Relaxed surfaces of Mn2Fe2AsSbB (P4/m)

Miller indices refer to the conventional cell with roughly a = 9.5 Å, c = 4.3 Å. A slab's termination, or an adsorbate's site, needn't be the most stable one. Unless it was free, the lattice is the bulk crystal's, which may come from another functional.

A (110) slab (8 As, 8 B, 16 Fe, 16 Mn and 8 Sb atoms, net moment 85.2 μB), relaxed in r2SCAN:
56
Lattice="4.2387 0 0 0 13.3373 0 0 0 27.6255" pbc="T T F"
Sb 2.119 7.739 7.047
As 0 0.486 7.25
Sb 2.119 3.331 8.477
Mn 2.119 0.566 8.561
Mn 0 7.508 8.679
Fe 2.119 5.955 8.815
Fe 0 12.384 9.033
As 0 9.984 9.182
Fe 0 1.669 9.55
Mn 0 4.809 9.565
Fe 2.119 8.442 9.824
Mn 2.119 11.374 9.927
B 1.159 0.013 10.532
B 3.08 0.013 10.532
B 0.948 6.645 10.491
B 3.291 6.645 10.491
Mn 2.119 1.944 10.993
Fe 2.119 4.852 11.059
Mn 0 8.48 11.327
Fe 0 11.652 11.432
As 0 3.314 11.487
Fe 0 0.955 12.214
Sb 2.119 9.987 12.222
Mn 0 5.72 12.293
Fe 2.119 7.253 12.274
Mn 2.119 12.775 12.441
Sb 2.119 1.803 13.812
Sb 2.119 4.866 13.813
As 0 7.711 13.779
As 0 12.295 13.847
Mn 2.119 7.231 15.185
Mn 0 0.949 15.332
Fe 0 5.714 15.411
Sb 2.119 10.019 15.404
Fe 2.119 12.753 15.352
As 0 3.355 16.139
Fe 0 8.354 16.194
Mn 0 11.526 16.298
Fe 2.119 1.817 16.566
Mn 2.119 4.725 16.633
B 0.948 0.023 17.135
B 3.291 0.023 17.135
B 1.159 6.656 17.094
B 3.08 6.656 17.094
Mn 2.119 8.632 17.698
Fe 2.119 11.564 17.802
Mn 0 1.859 18.06
Fe 0 5 18.075
As 0 10.022 18.443
Fe 0 7.622 18.593
Fe 2.119 0.713 18.811
Mn 0 12.498 18.947
Sb 2.119 3.337 19.148
Mn 2.119 6.103 19.064
As 0 6.182 20.376
Sb 2.119 12.267 20.579

A (001) slab (12 As, 12 B, 24 Fe, 24 Mn and 12 Sb atoms, net moment 131.7 μB), relaxed in r2SCAN with the first 28 atoms held:
84
Lattice="9.4309 0 0 0 9.4309 0 0 0 26.0025" pbc="T T F"
Mn 7.525 0.582 11.379
As 3.079 1.635 11.379
Mn 0.582 1.905 11.379
Fe 5.259 2.822 11.379
As 7.796 3.079 11.379
Fe 2.822 4.172 11.379
Fe 6.609 5.259 11.379
As 1.635 6.352 11.379
Fe 4.172 6.609 11.379
Mn 8.849 7.525 11.379
As 6.352 7.796 11.379
Mn 1.905 8.849 11.379
B 0 0 12.411
B 4.715 4.715 12.372
Fe 1.696 0.888 13.498
Sb 5.813 1.103 13.498
Fe 8.543 1.696 13.498
Mn 3.787 3 13.498
Sb 1.103 3.618 13.498
Mn 6.431 3.787 13.498
Mn 3 5.644 13.498
Sb 8.328 5.813 13.498
Mn 5.644 6.431 13.498
Fe 0.888 7.735 13.498
Sb 3.618 8.328 13.498
Fe 7.735 8.543 13.498
B 0 0 14.585
B 4.715 4.715 14.624
As 3.023 1.766 6.936
As 7.665 3.023 6.936
As 1.766 6.408 6.936
As 6.408 7.665 6.936
Mn 7.475 0.534 7.181
Mn 0.534 1.955 7.181
Mn 8.897 7.475 7.181
Mn 1.955 8.897 7.181
Fe 5.229 2.807 7.272
Fe 2.807 4.202 7.272
Fe 6.624 5.229 7.272
Fe 4.202 6.624 7.272
B 0 0 8.244
B 4.715 4.715 8.23
Fe 1.711 0.913 9.276
Sb 5.792 1.084 9.26
Fe 8.518 1.711 9.276
Mn 3.745 2.972 9.263
Sb 1.084 3.639 9.26
Mn 6.459 3.745 9.263
Mn 2.972 5.686 9.263
Sb 8.347 5.792 9.26
Mn 5.686 6.459 9.263
Fe 0.913 7.72 9.276
Sb 3.639 8.347 9.26
Fe 7.72 8.518 9.276
B 0 0 10.293
B 4.715 4.715 10.297
Mn 7.478 0.668 15.602
Mn 0.668 1.953 15.602
Fe 5.337 2.815 15.602
Fe 2.815 4.094 15.602
Fe 6.616 5.337 15.602
Fe 4.094 6.616 15.602
Mn 8.763 7.478 15.602
Mn 1.953 8.763 15.602
As 3.141 1.569 15.665
As 7.862 3.141 15.665
As 1.569 6.29 15.665
As 6.29 7.862 15.665
B 0 0 16.432
B 4.715 4.715 16.531
Fe 1.73 0.779 17.656
Fe 8.652 1.73 17.656
Mn 3.911 2.925 17.724
Mn 6.506 3.911 17.724
Mn 2.925 5.52 17.724
Mn 5.52 6.506 17.724
Fe 0.779 7.701 17.656
Fe 7.701 8.652 17.656
Sb 6.098 1.292 18.077
Sb 1.292 3.333 18.077
Sb 8.139 6.098 18.077
Sb 3.333 8.139 18.077
B 0 0 18.246
B 4.715 4.715 18.364

A (211) slab (16 As, 16 B, 32 Fe, 32 Mn and 16 Sb atoms, net moment 178.1 μB), relaxed in r2SCAN:
112
Lattice="10.3397 0 0 -3.4753 12.1955 0 0 0 27.1373" pbc="T T F"
Sb 7.141 9.006 7.164
As 4.035 2.777 7.679
Sb 0.52 3.387 7.827
Fe 2.142 1.172 7.852
Fe 5.29 7.148 7.856
As 3.633 9.073 8.102
Mn -0.896 9.405 8.491
Mn 6.272 3.28 8.652
Mn 8.609 4.871 8.655
B 6.407 5.558 8.654
B -0.491 11.636 8.662
Mn 1.65 10.754 8.751
Fe -2.559 11.267 8.845
Fe 4.44 4.976 9.048
Fe 7.542 7.25 9.111
Fe 4.237 0.964 9.343
Mn 0.104 1.419 9.513
Mn 5.689 8.914 9.592
Mn 2.482 2.815 9.746
Mn 3.474 7.251 9.702
B 2.123 0.56 9.949
B 5.588 6.666 9.962
Sb 5.264 11.617 9.969
As 8.306 2.842 10.082
Sb 1.068 8.444 10.127
As 2.297 5.251 10.503
Fe 6.83 4.983 10.597
As -2.408 9.404 10.567
Fe -0.338 10.859 10.586
Fe 0.285 3.715 10.677
Fe 3.503 9.628 10.701
Sb -1.01 6.212 10.863
Sb 4.944 3.025 11.033
As 1.977 11.834 11.036
B 1.245 1.839 11.372
B 4.729 7.926 11.367
Mn -2.674 11.83 11.423
Mn 4.553 5.702 11.643
Mn 6.895 7.363 11.636
Mn 3.261 0.971 11.786
Fe 9.439 1.531 11.88
Fe 2.7 7.453 12.117
Fe 5.82 9.701 12.054
Fe 2.522 3.393 12.287
Mn 8.726 3.964 12.415
Mn 1.652 9.777 12.523
Mn 3.956 11.432 12.521
Mn 0.805 5.275 12.712
B 0.398 3.065 12.808
B 3.813 9.215 12.868
Sb 7.029 1.921 13.129
As 6.605 5.353 13.086
Sb -0.78 10.924 13.234
Fe 1.319 1.157 13.486
Fe 5.054 7.488 13.48
As 6.191 11.851 13.541
As 0.587 7.759 13.596
Fe -1.405 6.258 13.651
Fe 1.724 12.122 13.657
Sb 7.558 8.686 13.904
Sb 3.224 5.494 14.008
As 3.649 2.061 14.051
B -0.484 4.349 14.329
B 2.965 10.395 14.269
Mn 9.448 2.14 14.425
Mn 2.822 8.178 14.617
Mn 5.127 9.833 14.614
Mn 1.528 3.451 14.723
Fe 7.731 4.021 14.85
Fe 4.078 12.157 15.021
Fe 0.958 9.909 15.083
Fe 0.814 5.884 15.257
Mn 6.992 6.443 15.351
Mn 3.358 0.052 15.502
Mn 5.7 1.713 15.494
Mn -0.888 7.78 15.714
B -1.332 5.576 15.765
B 2.049 11.684 15.77
Sb 5.31 4.39 16.104
As 4.802 7.776 16.101
Sb 0.924 1.203 16.275
Fe 3.275 9.982 16.436
Fe 3.423 2.431 16.54
Fe -0.372 3.7 16.46
As 7.957 2.164 16.635
Fe 7.116 8.751 16.551
As -1.153 10.206 16.571
Sb 5.711 11.166 17.01
As 1.947 4.572 17.055
B 4.665 0.749 17.175
B 8.13 6.854 17.189
Sb 1.514 7.993 17.168
Mn 6.78 0.164 17.436
Mn 7.772 4.6 17.391
Mn 1.09 10.696 17.546
Mn -0.19 5.996 17.625
Fe 6.017 6.45 17.794
Fe 2.711 0.165 18.027
Fe 5.813 2.439 18.089
Fe -1.003 8.343 18.292
Mn 5.128 8.856 18.386
B 3.846 1.856 18.483
Mn 1.645 2.544 18.483
Mn 3.982 4.135 18.486
B 7.27 7.974 18.476
Mn -2.665 10.205 18.647
As 3.145 10.538 19.035
Fe 4.963 0.266 19.282
Sb -0.607 4.027 19.31
Fe 8.112 6.243 19.285
As 6.218 4.637 19.458
Sb -0.362 10.604 19.973

A (121) slab (16 As, 16 B, 32 Fe, 32 Mn and 16 Sb atoms, net moment 179.5 μB), relaxed in r2SCAN:
112
Lattice="10.3397 0 0 3.4753 12.1955 0 0 0 26.1494" pbc="T T F"
Mn 10.244 7.481 7.15
Mn 10.566 3.315 7.405
Fe 4.139 3.87 7.646
Fe 9.05 11.072 7.607
Fe 1.946 5.164 7.836
Fe 11.158 9.774 7.753
Sb 5.73 1.636 7.866
As 6.093 5.407 7.993
Sb 3.203 11.004 8.038
B 9.187 9.12 8.13
B 2.254 3.152 8.196
As 6.941 11.958 8.323
As 12.405 7.701 8.403
Mn 7.702 7.379 8.512
Mn 1.288 1.012 8.572
Mn 11.151 12.095 8.732
Sb 9.701 5.423 8.782
Mn 3.976 6.225 8.807
Sb 5.296 8.707 8.861
As 9.27 1.965 9.073
Fe 3.496 2.081 9.44
B 9.927 10.293 9.443
B 3.03 4.278 9.496
Fe 7.728 9.815 9.517
Fe 10.048 8.064 9.694
Fe 1.025 3.399 9.851
Mn 5.237 3.948 9.895
Mn 12.002 9.803 10.119
Mn 8.802 12.131 10.06
Mn 1.707 5.875 10.307
Fe 5.874 6.363 10.48
Fe 7.243 1.609 10.553
Fe 12.957 12.143 10.605
Fe 3.538 7.677 10.804
B 3.874 5.475 10.866
B 10.814 11.597 10.882
Sb 7.64 4.329 11.081
As 8.003 7.811 11.064
Sb 1.6 1.149 11.272
As 4.975 2.08 11.522
Mn 9.53 9.871 11.544
Mn 2.936 3.556 11.579
Mn 5.725 8.677 11.625
As 3.72 10.18 11.619
Mn 9.471 2.335 11.659
Sb 7.076 11.067 11.871
Sb 11.398 7.909 12.041
As 10.98 4.46 12.096
B 8.186 0.596 12.287
Fe 5.162 4.576 12.412
B 4.792 6.758 12.37
Fe 6.051 0.085 12.547
Fe 11.757 10.61 12.608
Fe 2.793 5.887 12.716
Mn 6.955 6.392 12.84
Mn 7.084 2.428 13.018
Mn 10.206 0.084 13.131
Mn 3.471 8.316 13.31
Fe 7.633 8.82 13.434
Fe 9.008 4.098 13.542
Fe 0.899 2.427 13.602
Fe 5.264 10.131 13.737
B 5.634 7.95 13.779
B 9.104 1.917 13.862
Sb 9.368 6.798 14.109
As 9.785 10.247 14.053
Sb 3.349 3.64 14.278
Mn 7.819 0.177 14.49
As 6.706 4.528 14.53
Mn 4.701 6.03 14.524
As 1.975 0.432 14.627
Mn 11.235 4.837 14.605
Mn 7.49 11.152 14.57
Sb 5.35 1.363 14.878
As 2.423 6.897 15.085
Sb 13.125 10.379 15.068
B 9.952 3.11 15.268
Fe 6.888 7.031 15.346
B 6.552 9.232 15.283
Fe 7.808 2.564 15.545
Fe 10.047 0.903 15.596
Fe 4.552 8.345 15.67
Mn 8.719 8.833 15.843
Mn 8.763 4.905 16.031
Mn 1.624 2.577 16.089
Mn 5.189 10.76 16.255
Fe 9.401 11.309 16.298
Fe 10.718 6.643 16.455
Fe 2.698 4.892 16.633
Fe 3.455 0.431 16.71
B 10.838 4.415 16.706
B 7.395 10.429 16.653
As 8.02 0.547 17.077
Sb 5.129 6 17.288
Mn 6.449 8.482 17.342
Mn 9.615 2.612 17.418
Sb 11.064 9.284 17.367
Mn 5.663 1.5 17.578
Mn 2.724 7.328 17.637
As 8.361 7.006 17.747
As 3.485 2.749 17.826
B 11.578 5.588 18.02
B 8.172 11.556 17.953
Sb 7.223 3.704 18.111
As 4.332 9.3 18.157
Sb 1.22 0.876 18.283
Fe 8.48 9.544 18.314
Fe 9.607 4.933 18.396
Fe 1.376 3.636 18.543
Fe 6.286 10.837 18.503
Mn 10.199 11.393 18.744
Mn 10.522 7.227 19

A (101) slab (12 As, 12 B, 24 Fe, 24 Mn and 12 Sb atoms, net moment 132.1 μB), relaxed in r2SCAN:
84
Lattice="9.4309 0 0 0 10.3397 0 0 0 25.4325" pbc="T T F"
Sb 3.357 9.914 7.15
Fe 3.035 5.508 7.327
Fe 7.777 0.13 7.461
As 7.671 4.39 7.508
Fe 0.815 9.562 7.822
Fe 5.23 4.308 7.867
Sb 8.138 7.961 7.934
Mn 0.513 3.349 8.001
As 3.037 3.21 8.056
Mn 5.507 8.455 8.061
B 9.37 1.224 8.172
B 4.642 6.425 8.192
Mn 2.946 7.71 8.558
Mn 7.558 2.266 8.695
Mn 1.932 1.174 9.024
Sb 1.08 5.838 9.14
Mn 6.53 6.078 9.175
As 6.242 0.268 9.379
Mn 3.725 5.235 9.713
B 9.423 2.102 9.85
Mn 8.734 10.247 9.763
B 4.694 7.291 9.865
Fe 4.119 9.459 9.998
Fe 8.547 4.144 10.068
As 1.596 9.271 10.171
Fe 1.69 3.384 10.405
Sb 5.826 3.62 10.363
Fe 6.575 8.29 10.499
Fe 2.818 7.252 11.069
Sb 3.586 1.581 11.208
Fe 7.721 1.789 11.207
As 7.814 6.321 11.409
Fe 0.882 1.03 11.531
Fe 5.291 6.049 11.593
B 4.711 8.173 11.692
B -0.001 3.034 11.767
Mn 0.589 5.213 11.878
Mn 5.628 10.213 11.955
As 3.078 4.956 12.107
Sb 8.307 9.626 12.308
Mn 2.995 9.493 12.352
Mn 7.538 4.039 12.473
Mn 1.893 2.912 12.96
Sb 1.124 7.664 13.125
Mn 6.436 7.797 13.08
As 6.352 1.995 13.325
Mn 3.803 7.077 13.478
Mn 8.842 1.738 13.554
B 0.001 3.917 13.666
B 4.719 9.117 13.741
Fe 4.14 0.901 13.839
Fe 8.549 5.92 13.901
As 1.617 0.629 14.024
Fe 1.71 5.162 14.225
Sb 5.845 5.369 14.225
Fe 6.613 10.038 14.364
Fe 2.856 9 14.933
Fe 7.741 3.566 15.027
Sb 3.605 3.33 15.07
As 7.835 8.019 15.262
Fe 0.884 2.806 15.365
Fe 5.312 7.831 15.434
B 0.008 4.848 15.583
B 4.737 9.999 15.568
Mn 5.706 1.716 15.719
Mn 0.697 7.043 15.67
As 3.189 6.682 16.054
Mn 2.901 0.873 16.258
Sb 8.351 1.113 16.293
Mn 7.499 5.776 16.408
Mn 1.873 4.684 16.737
Mn 6.485 9.58 16.875
B 4.789 0.525 17.24
B 0.061 5.727 17.261
Mn 8.918 3.602 17.432
As 6.394 3.74 17.376
Mn 3.924 8.835 17.372
Sb 1.293 9.329 17.499
Fe 4.201 2.642 17.565
Fe 8.616 7.728 17.611
As 1.759 2.561 17.924
Fe 1.654 6.821 17.971
Fe 6.396 1.442 18.106
Sb 6.074 7.376 18.282

A (201) slab (16 As, 16 B, 32 Fe, 32 Mn and 16 Sb atoms, net moment 176.4 μB), relaxed in r2SCAN:
112
Lattice="9.4309 0 0 0 12.681 0 0 0 27.8533" pbc="T T F"
As 7.688 7.868 7.25
Mn 0.364 6.902 7.934
As 2.731 7.351 7.88
Fe 4.124 0.385 8.136
Sb 3.44 3.027 8.146
Sb 1.141 9.674 8.228
Mn 6.498 9.83 8.268
Fe 7.748 3.686 8.382
B 9.34 4.954 8.685
B 4.74 11.218 8.763
Fe 0.866 2.981 8.941
Mn 7.548 6.107 8.911
Fe 6.437 12.354 8.882
Mn 3.814 9.224 8.973
Mn 1.911 5.243 9.463
Sb 8.238 1.447 9.554
Mn 5.582 1.964 9.621
Fe 2.837 11.468 9.622
Fe 8.554 8.325 9.678
B 9.414 6.311 10.063
Sb 5.843 7.832 10.062
B 4.688 12.593 10.138
Mn 2.99 1.365 10.212
As 6.238 4.427 10.152
Fe 1.67 7.727 10.197
As 7.848 10.803 10.201
Mn 8.756 4.193 10.616
Fe 5.314 10.49 10.629
Fe 4.143 3.507 11.071
Mn 0.595 9.88 11.062
As 1.642 3.404 11.272
Mn 6.484 0.032 11.436
As 3.069 9.695 11.358
Sb 1.085 12.591 11.409
Sb 3.572 6.218 11.458
Fe 7.721 6.417 11.459
B 4.711 1.42 11.625
B 9.424 7.79 11.618
Fe 6.585 2.561 11.945
Fe 0.885 5.8 11.974
Mn 7.522 8.95 11.955
Mn 3.761 12.103 12.028
Mn 5.63 4.836 12.732
Fe 8.563 11.186 12.747
Fe 2.833 1.739 12.751
Mn 1.893 8.016 12.781
B 4.713 2.815 13.102
B 9.426 9.189 13.131
Sb 8.302 4.376 13.24
Sb 5.828 10.73 13.229
Mn 3.005 4.263 13.3
Fe 1.699 10.562 13.32
As 7.827 0.992 13.395
As 6.34 7.283 13.418
Fe 5.291 0.746 13.647
Mn 8.828 7.077 13.689
Mn 0.603 0.078 14.164
Fe 4.14 6.408 14.206
As 3.09 12.552 14.435
As 1.603 6.162 14.458
Fe 7.732 9.273 14.533
Sb 1.129 2.778 14.613
Mn 6.426 2.891 14.554
Sb 3.603 9.105 14.624
B 0.005 10.646 14.722
B 4.718 4.339 14.751
Mn 3.801 2.318 15.121
Fe 6.598 5.415 15.102
Fe 0.868 8.649 15.106
Mn 7.538 11.819 15.072
Mn 5.67 7.733 15.825
Fe 8.546 1.355 15.879
Fe 2.846 4.594 15.909
Mn 1.909 10.885 15.899
B 4.72 5.734 16.229
B 0.007 12.046 16.236
Fe 1.71 0.737 16.394
Sb 5.859 0.936 16.395
Mn 2.947 7.122 16.417
Sb 8.345 7.245 16.445
As 6.362 10.141 16.496
As 7.789 3.75 16.582
Fe 5.288 3.647 16.782
Mn 8.836 9.955 16.791
Mn 0.675 2.961 17.237
Fe 4.117 9.345 17.224
Mn 6.441 5.789 17.641
As 3.193 2.727 17.701
B 4.743 7.242 17.715
As 1.583 9.032 17.652
Fe 7.761 12.109 17.656
B 0.017 0.844 17.791
Sb 3.588 12.003 17.791
Mn 3.849 5.19 18.232
Fe 6.594 8.367 18.231
Fe 0.877 11.51 18.175
Sb 1.193 5.708 18.299
Mn 7.52 1.911 18.39
Mn 1.883 1.047 18.942
Fe 8.565 4.173 18.913
Mn 5.617 10.611 18.88
Fe 2.994 7.481 18.972
B 4.691 8.618 19.09
B 0.091 2.2 19.168
Fe 1.682 3.468 19.471
Mn 2.933 10.005 19.586
Sb 8.29 10.162 19.625
Sb 5.991 4.127 19.707
Fe 5.307 6.769 19.717
Mn 9.067 0.252 19.919
As 6.7 12.485 19.974
As 1.743 11.967 20.603
